Relaxed point defects in In2Ga7AlAs10 (P1)

Each is one defect in a periodic cell, named by the atoms that it adds and removes. Nearby atoms may have rearranged, and its site needn't be the most stable one. Unless it was free, the lattice is the bulk crystal's, which may come from another functional.

Zn in place of one Ga atom (Al6As60Ga41In12Zn, charge -1), relaxed in r2SCAN+rVV10:
120
Lattice="-10.4904 -0.0016 10.1029 -10.488 0 -10.1063 6.9917 -13.3207 0.0022" pbc="T T T"
As -4.801 -10.884 -8.067
In -9.32 -3.342 -8.08
As -9.351 -0.713 -8.102
Ga -11.699 -0.014 -8.026
Ga -8.132 -6.694 -6.097
Ga -8.152 -0.008 -6.082
Ga -5.841 -9.983 -6.039
As -5.858 -7.54 -6.017
Ga -12.823 -3.345 -6.034
Ga -5.815 -3.339 -6.005
As -12.848 -0.875 -6.036
As -5.857 -0.869 -6.04
As -8.112 -10.885 -5.944
As -1.118 -10.88 -5.943
As -8.098 -4.227 -5.945
As -9.369 -7.547 -4.16
As -2.414 -7.549 -4.169
As -9.379 -0.894 -4.163
As -4.641 -10.854 -4.068
Ga -11.646 -6.683 -4.081
Zn -4.675 -6.666 -4.081
As -11.632 -4.21 -4.071
As -4.637 -4.218 -4.071
Ga -11.653 0 -4.082
Ga -4.665 -0.013 -4.081
Ga -9.336 -10 -4.024
Ga -2.335 -9.974 -4.027
Ga -9.328 -3.352 -4.028
Ga -12.782 -9.998 -2.083
Ga -5.792 -9.972 -2.074
Ga 1.198 -9.996 -2.082
In -1.177 -6.686 -2.061
Ga -12.78 -3.34 -2.086
Ga -5.774 -3.33 -2.119
As -8.137 -10.707 -2.003
As -1.148 -10.705 -2.003
As -12.683 -7.546 -2.039
As -5.678 -7.549 -2.047
As 1.302 -7.547 -2.034
In -15.153 -6.672 -2.022
In -8.124 -6.686 -2.013
As -15.129 -4.043 -2.003
As -8.126 -4.048 -2.006
As -1.149 -4.048 -2.011
As -12.682 -0.888 -2.042
As -5.693 -0.878 -2.035
In -15.151 -0.008 -2.021
In -8.159 -0.005 -2.024
As -11.618 -10.887 -0.127
As -4.623 -10.895 -0.132
As 2.373 -10.881 -0.128
As -18.606 -4.226 -0.138
As -11.615 -4.225 -0.129
As -4.628 -4.23 -0.145
Ga -9.348 -9.996 0.004
Ga -2.357 -9.995 0.006
Ga 4.644 -9.996 0.013
Al -11.649 -6.676 -0.002
Al -4.668 -6.689 -0.029
Al 2.346 -6.676 -0.012
Ga -16.333 -3.343 0.015
Ga -9.338 -3.346 -0.001
Ga -2.356 -3.349 0.002
Al -18.633 -0.016 -0.013
Al -11.64 -0.019 -0.01
Al -4.646 -0.008 -0.014
As -16.36 -7.55 0.126
As -9.38 -7.548 0.129
As -2.385 -7.546 0.116
As -16.361 -0.892 0.132
As -9.37 -0.896 0.129
As -2.379 -0.897 0.129
As -8.295 -10.876 2.03
As -1.305 -10.879 2.034
In -12.83 -9.986 2.021
In -5.83 -9.988 2.01
In 1.161 -9.989 2.021
As -12.859 -7.362 2.011
As -5.849 -7.363 2.008
As 1.123 -7.365 1.998
As -15.297 -4.226 2.044
As -8.298 -4.221 2.036
As -1.303 -4.218 2.034
In -12.83 -3.35 2.028
In -5.83 -3.34 2.005
As -12.849 -0.719 2.004
As -5.854 -0.711 2
Ga -15.223 -6.692 2.107
Ga -8.199 -6.679 2.078
Ga -1.221 -6.675 2.067
Ga -15.194 -0.008 2.083
Ga -8.203 -0.012 2.08
Ga -4.658 -6.672 4.026
Ga -11.653 -0.007 4.022
Ga -4.66 -0.012 4.022
Ga -9.332 -10.003 4.067
Ga -2.337 -10.003 4.071
As -9.348 -7.536 4.061
As -2.358 -7.534 4.067
Ga -11.656 -6.695 4.051
Ga -9.34 -3.348 4.07
As -9.356 -0.876 4.066
As -4.615 -10.875 4.159
As -11.611 -4.228 4.172
As -4.616 -4.217 4.16
As -5.881 -7.549 5.945
As -12.873 -0.879 5.943
As -5.883 -0.892 5.945
As -8.143 -10.863 6.034
As -1.147 -10.867 6.036
Ga -8.164 -6.684 6.024
As -8.14 -4.21 6.032
Ga -8.162 -0.018 6.023
Ga -5.845 -10.004 6.081
Ga -12.863 -3.336 6.08
Ga -5.844 -3.346 6.082
Ga -9.296 -3.343 8.017
As -4.642 -10.702 8.103
As -9.191 -0.89 8.066
In -11.658 -0.006 8.083
